Relaxed structures from a DFT study of N on O's site in amorphous In-Ga-Zn oxide (In:Ga:Zn = 2:1:3)

They can include metastable forms and reference structures, such as a clean host or a free molecule. Learned potentials proposed many of the starting structures, and made any amorphous part.

A periodic cell (Ga12In24NO89Zn36, charge +1), relaxed in r2SCAN:
162
Lattice="12.5641 0 0 0 12.5641 0 0 0 12.5641" pbc="T T T"
In 9.712 1.554 0.094
O 1.941 10.009 0.061
O 8.537 10.253 0.143
Zn 5.516 7.117 0.213
O 2.744 2.015 0.27
O 3.7 4.845 0.395
O 10.323 5.543 0.548
O 0.89 6.952 0.483
Zn 4.08 9.816 0.501
O 5.764 2.275 0.833
O 6.543 5.564 0.8
Zn 2.687 6.382 0.824
In 0.27 8.925 0.769
Ga 0.892 2.135 0.861
O 3.831 11.905 0.862
O 0.683 0.293 1.01
O 3.906 7.928 0.964
O 11.515 2.479 1.102
O 8.641 3.122 1.184
O 6.966 8.24 1.433
Zn 1.942 11.5 1.385
Ga 11.569 12.326 1.515
In 5.202 4.173 1.68
O 11.641 10.453 1.722
O 9.761 0.239 1.827
Zn 8.783 11.151 1.88
O 6.865 11.774 1.899
Zn 6.633 1.212 2.122
Ga 10.48 6.107 2.29
O 11.288 7.819 2.315
Zn 6.536 9.831 2.44
Zn 4.377 11.957 2.713
O 1.119 2.744 2.777
Zn 11.727 3.377 2.799
O 2.407 6.057 2.819
O 1.551 8.799 2.794
O 4.599 9.941 2.773
In 7.103 6.638 2.867
Ga 8.442 3.593 3.012
O 8.897 5.591 2.97
O 11.891 5.275 3.143
O 5.074 6.319 3.084
In 0.583 6.922 3.088
In 3.695 7.875 3.088
Ga 10.877 9.441 3.113
O 6.708 4.213 3.276
O 9.119 9.867 3.334
O 2.44 11.992 3.311
Zn 2.242 4.238 3.388
O 11.813 0.337 3.463
O 7.871 1.734 3.503
O 4.086 3.563 3.509
Zn 9.894 1.196 3.576
O 5.325 0.648 3.788
O 10.115 3.14 3.912
In 1.076 1.041 4.166
Zn 5.324 4.916 4.476
Ga 4.524 2.116 4.588
O 11.814 9.988 4.634
O 6.781 10.5 4.562
In 7.325 12.546 4.585
O 7.061 7.805 4.73
Zn 4.818 10.134 4.719
In 1.457 9.588 4.769
N 1.959 11.672 4.784
Ga 8.304 9.183 4.945
Zn 11.18 11.792 5.012
O 9.386 12.52 5.013
O 0.297 7.532 5.15
O 9.813 7.868 5.059
O 3.451 8.691 5.09
O 2.857 1.73 5.332
O 1.593 4.985 5.359
O 0.034 2.33 5.807
Zn 10.826 3.313 5.785
O 7.854 5.299 5.78
O 5.721 2.598 5.906
Ga 0.105 5.901 5.981
Ga 9.335 6.357 5.995
Zn 11.337 8.595 5.973
O 4.953 5.734 6.093
Zn 1.754 3.16 6.173
O 10.909 5.319 6.274
In 7.591 3.404 6.404
O 4.539 11.028 6.435
Zn 3.061 12.449 6.398
Zn 3.141 5.691 6.507
O 7.291 0.101 6.692
In 6.502 6.944 6.692
O 8.481 9.978 6.671
O 9.428 2.549 6.89
O 11.332 12.29 6.897
Zn 9.378 0.474 7.004
O 1.558 9.349 7.159
In 6.579 10.723 7.151
In 3.732 9.2 7.272
Zn 6.043 1.279 7.44
Zn 12.39 1.318 7.464
O 8.531 7.278 7.463
O 2.811 4.012 7.55
O 5.771 8.752 7.646
O 1.538 12.546 7.64
O 11.394 9.277 7.737
O 0.383 6.315 7.798
In 0.147 10.947 7.751
O 3.15 7.15 7.943
O 4.293 0.781 8.019
Ga 1.389 7.777 8.22
O 6.999 2.763 8.356
In 9.324 9.198 8.446
O 12.167 3.726 8.617
In 3.906 2.659 8.707
In 11.123 5.554 8.844
O 6.241 5.96 8.757
Zn 1.383 4.363 8.888
O 9.3 0.736 9.027
O 9.15 4.836 9.023
O 6.415 11.31 9.22
In 9.061 2.771 9.311
O 3.766 10.02 9.301
O 12.276 1.03 9.401
Zn 1.614 0.629 9.541
In 8.139 6.663 9.507
O 10.354 7.513 9.498
Zn 6.454 4.197 9.551
In 4.2 6.163 9.617
Zn 4.583 12.08 9.568
O 2.162 2.513 9.807
O 0.145 10.764 9.84
Zn 11.786 8.941 9.906
O 9.714 10.775 9.864
Zn 8.117 12.04 9.916
O 1.145 8.216 9.99
O 7.743 8.712 9.982
In 5.721 9.278 9.994
Zn 10.991 12.334 10.035
O 4.575 4.063 10.072
Zn 12.203 2.714 10.327
O 2.267 5.463 10.278
In 2.051 10.208 10.54
O 2.833 12.219 10.685
O 5.014 1.139 10.92
O 11.79 5.648 10.851
O 5.027 7.498 10.917
O 7.446 3.406 11.049
O 10.316 2.869 11.087
Zn 0.9 6.552 11.145
In 2.785 3.694 11.51
O 8.484 6.685 11.599
Zn 10.512 6.986 11.605
O 7.773 0.557 11.735
Ga 6.487 1.94 11.723
Zn 10.226 10.487 11.823
O 11.295 8.812 11.856
O 5.567 10.226 11.884
O 0.675 3.384 11.97
Ga 3.651 0.619 12.107
O 10.862 12.354 12.064
Zn 7.928 8.496 12.206
Zn 11.488 4.212 12.319
In 8.297 4.792 12.543
Zn 6.903 11.448 12.453

A periodic cell (Ga12In24NO89Zn36, charge +1), relaxed in HSE06:
162
Lattice="12.5641 0 0 0 12.5641 0 0 0 12.5641" pbc="T T T"
O 1.932 10.01 0.049
In 9.724 1.558 0.096
O 8.546 10.243 0.144
Zn 5.506 7.118 0.227
O 2.728 2.003 0.251
O 3.677 4.815 0.429
O 10.305 5.545 0.536
O 0.905 6.972 0.476
Zn 4.076 9.813 0.495
O 5.78 2.277 0.841
O 6.53 5.555 0.793
In 0.271 8.924 0.761
Ga 0.883 2.134 0.856
Zn 2.69 6.379 0.85
O 3.824 11.903 0.86
O 0.669 0.296 1.009
O 3.902 7.931 0.981
O 11.514 2.481 1.096
O 8.649 3.128 1.169
O 6.968 8.23 1.442
Zn 1.936 11.509 1.37
Ga 11.569 12.322 1.526
In 5.213 4.161 1.673
O 11.653 10.448 1.725
O 9.77 0.237 1.82
Zn 8.793 11.146 1.88
O 6.875 11.755 1.896
Zn 6.629 1.187 2.124
Ga 10.479 6.108 2.273
O 11.291 7.817 2.321
Zn 6.532 9.824 2.451
Zn 4.364 11.944 2.718
O 1.12 2.736 2.775
Zn 11.727 3.38 2.792
O 2.396 6.067 2.838
O 1.547 8.792 2.806
O 4.602 9.937 2.794
O 8.891 5.599 2.941
In 7.104 6.641 2.873
Ga 8.439 3.59 2.996
O 11.897 5.281 3.101
O 5.081 6.345 3.092
In 0.577 6.927 3.104
In 3.689 7.879 3.095
Ga 10.888 9.438 3.115
O 6.713 4.221 3.261
O 9.135 9.87 3.345
O 2.434 11.989 3.314
Zn 2.254 4.235 3.369
O 11.814 0.339 3.467
O 7.867 1.725 3.496
O 4.098 3.564 3.506
Zn 9.882 1.193 3.572
O 5.325 0.641 3.785
O 10.109 3.141 3.897
In 1.069 1.045 4.165
Zn 5.322 4.929 4.463
Ga 4.536 2.115 4.581
O 11.826 9.986 4.633
O 6.793 10.508 4.571
In 7.322 12.553 4.598
O 7.072 7.807 4.732
Zn 4.842 10.105 4.74
N 1.956 11.676 4.737
In 1.466 9.6 4.76
Ga 8.31 9.184 4.955
Zn 11.169 11.788 5.008
O 9.378 12.525 5.015
O 9.812 7.877 5.084
O 3.443 8.694 5.092
O 0.296 7.525 5.153
O 2.865 1.73 5.315
O 1.593 4.987 5.375
O 0.037 2.323 5.806
Zn 10.82 3.321 5.775
O 7.864 5.301 5.783
O 5.753 2.593 5.88
Ga 0.11 5.903 5.997
Ga 9.337 6.361 6.005
Zn 11.351 8.599 5.975
O 4.968 5.734 6.095
Zn 1.761 3.16 6.158
O 10.914 5.325 6.258
In 7.594 3.424 6.415
O 4.532 11.019 6.446
Zn 3.047 12.436 6.372
Zn 3.157 5.68 6.525
O 7.276 0.087 6.693
In 6.505 6.949 6.692
O 8.461 9.964 6.689
O 9.419 2.557 6.875
O 11.335 12.266 6.896
Zn 9.374 0.488 7
O 1.559 9.347 7.157
In 6.571 10.719 7.161
In 3.728 9.199 7.282
Zn 6.047 1.296 7.426
Zn 12.402 1.28 7.443
O 8.522 7.269 7.468
O 2.806 3.999 7.556
O 5.759 8.75 7.627
O 1.54 12.527 7.633
O 11.388 9.281 7.745
O 0.371 6.334 7.804
In 0.147 10.937 7.758
O 4.307 0.81 8.035
O 3.151 7.146 7.956
Ga 1.395 7.78 8.221
O 7.007 2.78 8.349
In 9.32 9.194 8.449
O 12.176 3.761 8.633
In 3.883 2.661 8.725
O 6.241 5.963 8.772
Zn 1.393 4.38 8.898
In 11.124 5.561 8.866
O 9.287 0.758 9.025
O 9.161 4.839 9.037
O 6.412 11.3 9.219
In 9.051 2.783 9.322
O 3.765 9.994 9.31
O 12.278 1.03 9.386
Zn 1.612 0.62 9.537
In 8.136 6.664 9.504
O 10.345 7.515 9.493
Zn 6.44 4.192 9.556
In 4.206 6.166 9.629
Zn 4.596 12.093 9.569
O 2.157 2.512 9.823
O 0.168 10.766 9.832
Zn 11.789 8.948 9.904
O 9.713 10.779 9.851
Zn 8.117 12.046 9.909
O 1.145 8.223 9.982
O 7.733 8.707 9.962
In 5.719 9.273 9.999
Zn 10.972 12.362 10.033
O 4.563 4.066 10.067
Zn 12.206 2.712 10.313
O 2.281 5.468 10.296
In 2.056 10.206 10.536
O 2.841 12.211 10.676
O 5.022 1.131 10.943
O 11.793 5.664 10.857
O 5.029 7.495 10.919
O 10.317 2.855 11.079
O 7.44 3.407 11.055
Zn 0.904 6.564 11.143
In 2.771 3.695 11.522
O 8.473 6.683 11.591
Zn 10.504 6.992 11.598
O 7.773 0.553 11.736
Ga 6.496 1.935 11.733
Zn 10.224 10.494 11.81
O 11.3 8.818 11.854
O 5.573 10.21 11.885
O 0.67 3.384 11.972
Ga 3.646 0.612 12.102
O 10.852 12.363 12.056
Zn 7.925 8.492 12.216
Zn 11.477 4.213 12.307
In 8.284 4.8 12.547
Zn 6.911 11.435 12.459

A periodic cell (Ga12In24NO89Zn36, net moment 1 μB), relaxed in r2SCAN:
162
Lattice="12.5641 0 0 0 12.5641 0 0 0 12.5641" pbc="T T T"
In 9.72 1.557 0.094
O 8.543 10.235 0.12
Zn 5.508 7.076 0.203
O 2.752 2.033 0.308
Zn 4.032 9.795 0.397
O 3.69 4.872 0.474
O 10.312 5.593 0.547
O 0.878 6.938 0.478
In 0.285 8.918 0.734
O 5.746 2.25 0.817
O 6.54 5.521 0.783
O 3.927 11.913 0.756
O 0.632 0.32 0.851
Ga 0.882 2.156 0.899
Zn 2.654 6.4 0.893
O 3.91 7.926 0.971
O 11.503 2.511 1.14
O 8.634 3.125 1.168
Zn 1.966 11.588 1.158
O 6.985 8.156 1.334
Ga 11.57 12.307 1.482
O 11.598 10.432 1.646
In 5.214 4.143 1.691
O 9.764 0.232 1.808
O 6.876 11.726 1.847
Zn 8.782 11.148 1.867
Zn 6.587 1.135 2.096
Zn 6.438 9.807 2.063
Ga 10.498 6.099 2.301
O 11.286 7.814 2.323
O 1.53 8.808 2.695
O 4.637 9.95 2.732
Zn 4.233 11.949 2.678
O 1.142 2.687 2.821
Zn 11.761 3.342 2.878
O 2.387 6.083 2.893
In 7.122 6.643 2.87
Ga 8.445 3.561 2.998
O 8.904 5.576 2.963
O 11.923 5.261 3.118
O 5.092 6.329 3.091
In 3.71 7.885 3.099
Ga 10.831 9.45 3.072
O 2.295 11.821 3.091
In 0.565 6.974 3.192
O 6.711 4.19 3.277
O 9.062 9.847 3.301
O 11.844 0.302 3.409
O 7.871 1.689 3.435
Zn 2.216 4.239 3.443
O 4.071 3.539 3.535
Zn 9.94 1.161 3.563
O 5.3 0.602 3.714
O 10.102 3.113 3.927
In 1.171 0.845 4.127
In 1.596 10.102 4.324
Zn 5.32 4.897 4.465
O 11.823 9.999 4.523
In 7.372 0.02 4.606
Ga 4.544 2.063 4.564
O 7.057 7.846 4.704
Zn 4.887 10.2 4.669
O 6.778 10.582 4.786
O 3.373 8.909 4.972
Ga 8.314 9.21 4.953
O 9.444 12.504 4.999
O 9.84 7.908 5.071
Zn 11.294 11.837 5.125
O 0.287 7.419 5.214
O 2.904 1.552 5.328
O 1.625 4.867 5.42
N 1.015 11.674 5.585
O 7.874 5.345 5.748
O 0.02 2.305 5.837
O 5.788 2.554 5.832
Zn 10.838 3.271 5.811
Zn 11.473 8.624 5.912
Ga 0.137 5.812 6.032
Ga 9.375 6.388 5.992
O 4.961 5.732 6.073
Zn 1.775 3.011 6.208
O 10.909 5.297 6.324
In 7.599 3.467 6.409
O 4.417 11.111 6.393
Zn 3.176 5.547 6.581
Zn 3.1 0.002 6.689
O 7.33 0.136 6.72
In 6.504 6.969 6.659
O 8.494 9.993 6.684
O 9.402 2.562 6.9
Zn 9.371 0.491 7.029
In 6.568 10.751 7.093
O 11.234 12.361 7.055
In 3.688 9.217 7.194
Zn 6.082 1.332 7.428
O 8.526 7.299 7.438
O 1.624 9.292 7.391
Zn 12.367 1.364 7.558
O 2.865 3.848 7.588
O 5.728 8.791 7.556
In 0.26 10.989 7.574
O 11.425 9.32 7.682
O 1.579 0.197 7.839
O 0.45 6.221 7.849
O 3.201 7.077 7.936
O 4.38 0.798 8.077
O 6.968 2.834 8.345
Ga 1.447 7.696 8.281
In 9.38 9.212 8.393
O 12.178 3.689 8.634
O 6.245 6.001 8.738
In 11.141 5.532 8.828
In 3.949 2.595 8.919
Zn 1.414 4.302 8.893
O 9.155 4.839 8.981
O 9.257 0.773 9.076
O 6.413 11.295 9.201
In 9.041 2.793 9.334
O 3.813 10.043 9.289
O 10.383 7.513 9.448
O 12.234 1.089 9.525
In 8.17 6.673 9.461
Zn 6.458 4.258 9.557
In 4.201 6.17 9.626
Zn 4.577 12.034 9.562
Zn 1.525 0.661 9.749
O 0.175 10.804 9.721
Zn 11.826 8.983 9.812
O 9.701 10.771 9.847
O 2.165 2.537 9.936
Zn 8.109 12.026 9.884
O 1.15 8.183 10.036
O 7.749 8.71 9.951
In 5.731 9.263 9.955
Zn 10.983 12.302 9.975
O 4.604 4.116 10.155
O 2.263 5.458 10.282
Zn 12.157 2.784 10.401
In 2.042 10.202 10.435
O 2.864 12.227 10.703
O 4.999 1.254 10.849
O 11.774 5.622 10.846
O 5.016 7.509 10.918
O 7.453 3.43 11.033
O 10.277 2.938 11.134
Zn 0.881 6.53 11.152
O 8.499 6.67 11.547
In 2.761 3.757 11.589
Zn 10.527 7.006 11.562
O 7.742 0.573 11.72
Ga 6.493 1.976 11.708
O 11.329 8.823 11.788
Zn 10.238 10.479 11.808
O 5.644 10.14 11.906
O 0.67 3.443 12.047
O 10.823 12.355 12.032
Ga 3.689 0.686 12.085
Zn 7.926 8.499 12.103
Zn 11.482 4.243 12.402
Zn 6.932 11.46 12.385
In 8.32 4.803 12.531
O 1.957 10.006 12.531

A periodic cell (Ga12In24NO89Zn36, net moment 1 μB), relaxed in HSE06:
162
Lattice="12.5641 0 0 0 12.5641 0 0 0 12.5641" pbc="T T T"
In 9.734 1.561 0.095
O 8.549 10.228 0.12
Zn 5.502 7.085 0.216
O 2.737 2.022 0.295
Zn 4.018 9.795 0.382
O 3.668 4.841 0.502
O 10.294 5.588 0.539
O 0.895 6.959 0.474
In 0.287 8.921 0.725
O 5.761 2.252 0.825
O 6.523 5.514 0.776
O 3.91 11.915 0.752
O 0.617 0.322 0.859
Ga 0.871 2.154 0.898
Zn 2.661 6.396 0.915
O 3.906 7.932 0.987
O 11.5 2.51 1.136
O 8.639 3.129 1.156
Zn 1.956 11.595 1.153
O 6.983 8.151 1.339
Ga 11.568 12.306 1.5
O 11.606 10.429 1.645
In 5.222 4.13 1.682
O 9.767 0.23 1.8
O 6.88 11.711 1.842
Zn 8.786 11.142 1.867
Zn 6.584 1.115 2.101
Zn 6.423 9.801 2.068
Ga 10.493 6.097 2.286
O 11.283 7.809 2.324
O 1.519 8.805 2.699
Zn 4.219 11.944 2.674
O 1.141 2.678 2.822
O 4.634 9.953 2.753
Zn 11.759 3.344 2.87
O 8.892 5.585 2.937
O 2.381 6.096 2.909
In 7.121 6.651 2.875
Ga 8.437 3.561 2.984
O 11.926 5.265 3.082
O 5.098 6.364 3.102
In 3.702 7.895 3.105
Ga 10.839 9.444 3.067
O 2.282 11.821 3.094
In 0.557 6.974 3.189
O 6.709 4.2 3.262
O 9.077 9.848 3.31
O 11.837 0.303 3.415
O 7.859 1.686 3.436
Zn 2.22 4.239 3.437
O 4.079 3.541 3.538
Zn 9.921 1.164 3.556
O 5.292 0.598 3.714
O 10.093 3.118 3.912
In 1.16 0.833 4.128
In 1.606 10.098 4.309
Zn 5.312 4.916 4.448
O 11.825 9.997 4.516
In 7.358 0.033 4.626
Ga 4.55 2.065 4.562
O 7.068 7.845 4.709
Zn 4.905 10.183 4.688
O 6.79 10.592 4.797
O 3.367 8.917 4.97
Ga 8.321 9.208 4.959
O 9.42 12.518 4.997
O 9.836 7.906 5.089
Zn 11.251 11.819 5.113
O 0.28 7.406 5.203
O 2.905 1.548 5.317
O 1.626 4.87 5.43
N 0.998 11.648 5.568
O 0.018 2.303 5.841
O 5.812 2.537 5.82
Zn 10.83 3.28 5.804
O 7.882 5.341 5.755
Zn 11.479 8.621 5.903
Ga 0.142 5.815 6.043
Ga 9.376 6.386 6.004
O 4.98 5.721 6.081
Zn 1.774 3.013 6.196
O 10.915 5.301 6.313
In 7.596 3.477 6.413
O 4.429 11.104 6.411
Zn 3.194 5.539 6.596
Zn 3.147 0.027 6.701
O 7.321 0.12 6.729
In 6.508 6.968 6.661
O 8.487 9.974 6.697
O 9.389 2.571 6.883
Zn 9.373 0.505 7.027
O 11.228 12.329 7.046
In 6.574 10.739 7.099
In 3.692 9.226 7.205
Zn 6.102 1.343 7.437
O 8.519 7.289 7.444
O 1.641 9.287 7.392
Zn 12.38 1.308 7.525
O 5.72 8.786 7.536
O 2.858 3.839 7.592
In 0.262 10.972 7.564
O 11.429 9.313 7.681
O 1.592 0.168 7.812
O 0.444 6.243 7.851
O 3.208 7.068 7.954
O 4.4 0.828 8.1
O 6.982 2.853 8.341
Ga 1.461 7.696 8.284
In 9.387 9.207 8.394
O 12.188 3.73 8.656
O 6.252 6.007 8.755
In 3.932 2.608 8.929
Zn 1.424 4.32 8.905
In 11.148 5.544 8.85
O 9.171 4.844 9.002
O 9.248 0.797 9.072
O 6.416 11.283 9.198
In 9.037 2.808 9.344
O 3.819 10.03 9.301
O 10.377 7.518 9.444
O 12.239 1.087 9.494
In 8.172 6.676 9.461
Zn 6.453 4.256 9.564
In 4.209 6.173 9.64
Zn 4.591 12.039 9.57
Zn 1.531 0.653 9.716
O 0.199 10.803 9.702
Zn 11.835 8.991 9.811
O 9.704 10.771 9.831
O 2.167 2.536 9.947
O 7.74 8.706 9.943
Zn 8.115 12.033 9.877
O 1.157 8.191 10.03
In 5.732 9.261 9.964
Zn 10.971 12.326 9.969
O 4.597 4.118 10.147
O 2.279 5.46 10.302
Zn 12.161 2.773 10.383
In 2.046 10.204 10.426
O 2.867 12.223 10.692
O 5.004 1.247 10.87
O 11.778 5.645 10.855
O 5.017 7.511 10.921
O 7.451 3.43 11.041
O 10.283 2.923 11.126
Zn 0.889 6.543 11.153
O 8.492 6.667 11.541
In 2.744 3.754 11.6
Zn 10.521 7.012 11.561
O 7.739 0.568 11.716
Ga 6.5 1.971 11.716
O 11.335 8.83 11.787
Zn 10.236 10.489 11.797
O 5.64 10.136 11.905
O 0.663 3.436 12.047
O 10.814 12.366 12.021
Ga 3.678 0.682 12.076
Zn 7.923 8.497 12.103
Zn 11.469 4.242 12.383
Zn 6.939 11.45 12.392
In 8.304 4.812 12.539
O 1.949 10.01 12.518

A periodic cell (Ga12In24NO89Zn36, charge -1), relaxed in r2SCAN:
162
Lattice="12.5641 0 0 0 12.5641 0 0 0 12.5641" pbc="T T T"
In 9.739 1.547 0.089
O 8.556 10.213 0.096
Zn 5.471 7.069 0.215
O 2.781 2.042 0.342
O 3.782 4.937 0.402
O 10.302 5.609 0.531
O 0.879 6.944 0.514
Zn 4.094 9.82 0.486
In 0.292 8.924 0.743
O 0.637 0.336 0.826
O 5.781 2.273 0.818
O 6.578 5.558 0.794
O 3.891 11.9 0.774
Ga 0.906 2.173 0.946
Zn 2.656 6.381 0.9
O 3.888 7.934 0.968
O 8.642 3.132 1.149
O 11.489 2.47 1.16
Zn 1.932 11.571 1.184
O 6.961 8.236 1.421
Ga 11.595 12.332 1.505
In 5.239 4.157 1.674
O 11.635 10.449 1.66
O 9.782 0.22 1.812
Zn 8.813 11.128 1.828
O 6.915 11.742 1.825
Zn 6.601 1.126 2.08
Ga 10.507 6.108 2.285
O 11.306 7.824 2.325
Zn 6.529 9.851 2.397
O 4.596 9.97 2.729
Zn 4.172 11.965 2.708
O 1.139 2.678 2.838
O 1.531 8.824 2.756
Zn 11.778 3.333 2.887
O 2.396 6.06 2.889
In 7.13 6.644 2.852
Ga 8.451 3.572 2.977
O 8.923 5.592 2.974
O 11.926 5.26 3.095
O 5.093 6.346 3.066
In 3.696 7.895 3.102
Ga 10.89 9.464 3.089
O 2.24 11.833 3.107
In 0.581 6.965 3.195
O 6.728 4.213 3.27
O 9.121 9.847 3.293
O 11.853 0.292 3.436
O 7.867 1.698 3.438
O 4.099 3.565 3.482
Zn 2.21 4.211 3.493
Zn 9.927 1.166 3.558
O 5.303 0.604 3.689
O 10.091 3.12 3.901
In 1.153 0.83 4.252
Zn 5.315 4.919 4.438
In 1.605 10.143 4.4
Ga 4.566 2.09 4.525
O 6.809 10.516 4.5
O 11.852 10.015 4.566
In 7.35 12.555 4.575
O 7.073 7.815 4.71
Zn 4.873 10.196 4.686
Ga 8.323 9.189 4.925
O 3.4 8.873 4.995
O 9.416 12.509 5.001
O 9.839 7.903 5.085
Zn 11.246 11.836 5.098
O 0.271 7.386 5.218
O 2.934 1.639 5.255
O 1.614 4.842 5.411
O 12.553 2.333 5.743
O 5.794 2.563 5.82
Zn 10.84 3.284 5.766
O 7.871 5.323 5.754
N 1.389 11.697 5.795
Zn 11.48 8.588 5.916
Ga 0.14 5.778 6.038
O 4.936 5.756 6.036
Ga 9.362 6.375 5.987
Zn 1.767 2.929 6.312
O 10.901 5.296 6.325
In 7.63 3.422 6.362
O 4.529 11.061 6.409
Zn 3.155 5.568 6.546
Zn 2.992 12.562 6.643
O 7.294 0.105 6.676
In 6.493 6.942 6.663
O 8.429 9.977 6.652
O 9.44 2.549 6.876
Zn 9.378 0.489 7.01
O 11.304 12.412 7.004
In 3.685 9.205 7.195
In 6.543 10.743 7.154
Zn 6.069 1.337 7.43
O 8.513 7.269 7.447
O 1.614 9.21 7.377
In 0.254 10.939 7.454
Zn 12.349 1.485 7.567
O 2.783 3.977 7.627
O 5.726 8.743 7.592
O 11.379 9.341 7.667
O 1.818 1.195 7.799
O 0.445 6.205 7.863
O 3.222 7.057 7.961
O 4.423 0.704 8.076
O 7.068 2.774 8.303
Ga 1.477 7.654 8.32
In 9.328 9.175 8.385
O 12.142 3.684 8.639
O 6.234 5.89 8.722
In 3.562 2.423 8.775
In 11.117 5.535 8.832
Zn 1.349 4.409 8.927
O 9.244 0.747 9.044
O 9.154 4.833 9.016
O 6.451 11.255 9.234
In 9.07 2.781 9.33
O 3.818 10.043 9.288
O 10.386 7.519 9.44
O 12.168 1.091 9.524
Zn 6.336 4.081 9.49
In 8.107 6.626 9.473
In 4.213 6.065 9.611
O 0.285 10.879 9.577
Zn 4.632 12.032 9.617
Zn 1.439 0.641 9.708
Zn 11.826 9.029 9.76
O 9.725 10.74 9.822
O 7.739 8.676 9.918
Zn 8.122 12.011 9.92
Zn 10.94 12.309 9.946
O 4.487 3.934 10.016
O 1.126 8.204 10.048
In 5.716 9.211 9.955
O 1.979 2.593 10.089
O 2.261 5.5 10.324
Zn 12.251 2.79 10.436
In 2.066 10.198 10.448
O 2.807 12.256 10.666
O 11.781 5.629 10.843
O 5.03 1.106 10.919
O 5.055 7.423 10.895
O 7.418 3.401 11.013
O 10.306 2.933 11.132
Zn 0.87 6.555 11.188
Zn 10.521 7.028 11.524
In 2.786 3.766 11.609
O 8.489 6.685 11.553
O 7.772 0.541 11.728
Ga 6.498 1.926 11.71
O 11.364 8.844 11.755
Zn 10.248 10.474 11.794
O 5.615 10.133 11.867
O 10.823 12.34 12.015
Ga 3.645 0.663 12.092
O 0.692 3.533 12.185
Zn 7.889 8.473 12.185
Zn 11.475 4.248 12.419
Zn 6.911 11.412 12.407
In 8.316 4.79 12.491
O 1.94 10.013 12.534

A periodic cell (Ga12In24NO89Zn36, charge -1), relaxed in HSE06:
162
Lattice="12.5641 0 0 0 12.5641 0 0 0 12.5641" pbc="T T T"
In 9.762 1.551 0.092
O 8.566 10.205 0.094
Zn 5.464 7.078 0.229
O 2.765 2.03 0.326
O 3.753 4.901 0.431
O 10.285 5.605 0.521
O 0.893 6.97 0.51
Zn 4.09 9.821 0.485
In 0.294 8.932 0.735
O 0.618 0.337 0.834
O 5.793 2.272 0.825
O 6.56 5.551 0.789
O 3.88 11.903 0.77
Ga 0.895 2.173 0.943
Zn 2.66 6.378 0.925
O 3.882 7.938 0.986
O 8.646 3.134 1.137
O 11.489 2.473 1.158
Zn 1.927 11.582 1.175
O 6.959 8.229 1.432
Ga 11.606 12.333 1.555
In 5.243 4.144 1.667
O 11.64 10.448 1.665
O 9.799 0.219 1.808
Zn 8.826 11.124 1.824
O 6.928 11.729 1.827
Zn 6.6 1.111 2.086
Ga 10.502 6.108 2.269
O 11.301 7.821 2.324
Zn 6.527 9.849 2.415
O 4.596 9.974 2.744
Zn 4.16 11.962 2.705
O 1.139 2.676 2.835
O 1.52 8.827 2.768
Zn 11.78 3.34 2.88
O 8.911 5.599 2.944
O 2.386 6.075 2.907
In 7.125 6.646 2.858
Ga 8.446 3.573 2.962
O 11.928 5.269 3.061
O 5.094 6.375 3.077
In 3.686 7.905 3.108
Ga 10.893 9.456 3.087
O 2.229 11.834 3.108
In 0.572 6.971 3.194
O 6.728 4.22 3.254
O 9.129 9.842 3.298
O 7.861 1.691 3.44
O 11.858 0.297 3.453
O 4.107 3.566 3.483
Zn 2.213 4.213 3.494
Zn 9.908 1.171 3.558
O 5.298 0.6 3.689
O 10.085 3.124 3.886
In 1.157 0.821 4.258
Zn 5.308 4.934 4.423
In 1.607 10.149 4.396
Ga 4.572 2.091 4.521
O 6.817 10.521 4.505
O 11.85 10.01 4.561
In 7.347 12.556 4.584
O 7.081 7.812 4.712
Zn 4.887 10.18 4.703
Ga 8.327 9.183 4.931
O 3.396 8.88 4.993
O 9.407 12.509 4.995
O 9.834 7.899 5.101
Zn 11.235 11.826 5.096
O 2.935 1.639 5.242
O 0.261 7.372 5.209
O 1.616 4.841 5.424
O 12.549 2.328 5.749
O 5.814 2.554 5.804
Zn 10.831 3.291 5.762
O 7.879 5.319 5.758
N 1.383 11.687 5.791
Zn 11.482 8.584 5.909
O 4.956 5.745 6.044
Ga 9.364 6.37 5.999
Ga 0.147 5.78 6.05
Zn 1.766 2.926 6.31
O 10.907 5.299 6.316
In 7.624 3.435 6.372
O 4.534 11.052 6.424
Zn 3.175 5.557 6.565
Zn 2.993 12.563 6.637
O 7.283 0.086 6.673
In 6.498 6.942 6.664
O 8.416 9.958 6.664
O 9.423 2.554 6.855
Zn 9.378 0.505 7.001
O 11.299 12.381 7.001
In 3.691 9.204 7.2
In 6.543 10.732 7.165
Zn 6.079 1.341 7.422
O 1.632 9.2 7.37
In 0.258 10.918 7.443
Zn 12.37 1.428 7.536
O 8.508 7.258 7.451
O 2.782 3.966 7.631
O 5.719 8.737 7.573
O 11.384 9.335 7.667
O 1.831 1.186 7.794
O 0.441 6.223 7.865
O 3.228 7.045 7.979
O 4.434 0.731 8.089
O 7.069 2.79 8.3
Ga 1.49 7.654 8.322
In 9.33 9.168 8.385
O 12.154 3.725 8.66
O 6.238 5.895 8.741
In 3.553 2.427 8.78
Zn 1.363 4.422 8.935
In 11.124 5.546 8.856
O 9.227 0.773 9.039
O 9.168 4.839 9.035
O 6.449 11.247 9.231
In 9.054 2.797 9.345
O 3.826 10.024 9.297
O 10.382 7.523 9.436
O 12.172 1.089 9.492
Zn 6.326 4.081 9.498
In 8.108 6.627 9.472
O 0.331 10.884 9.549
In 4.219 6.068 9.627
Zn 4.64 12.041 9.614
Zn 1.438 0.628 9.699
Zn 11.836 9.043 9.756
O 9.725 10.742 9.8
O 7.73 8.671 9.895
Zn 8.121 12.017 9.913
Zn 10.904 12.353 9.939
O 4.475 3.941 10.011
O 1.132 8.213 10.039
In 5.718 9.207 9.963
O 1.989 2.583 10.092
O 2.273 5.502 10.341
Zn 12.249 2.781 10.412
In 2.078 10.196 10.442
O 2.817 12.249 10.659
O 5.037 1.104 10.936
O 11.784 5.655 10.853
O 5.055 7.425 10.9
O 7.414 3.402 11.021
O 10.308 2.92 11.125
Zn 0.878 6.571 11.187
O 8.48 6.686 11.549
Zn 10.516 7.039 11.519
In 2.77 3.76 11.612
O 7.766 0.533 11.724
Ga 6.506 1.921 11.72
O 11.372 8.858 11.751
Zn 10.246 10.489 11.776
O 5.619 10.122 11.869
O 10.8 12.358 11.984
Ga 3.641 0.661 12.082
O 0.683 3.52 12.174
Zn 7.889 8.469 12.203
Zn 11.466 4.251 12.397
Zn 6.918 11.401 12.416
In 8.301 4.799 12.501
O 1.933 10.018 12.522
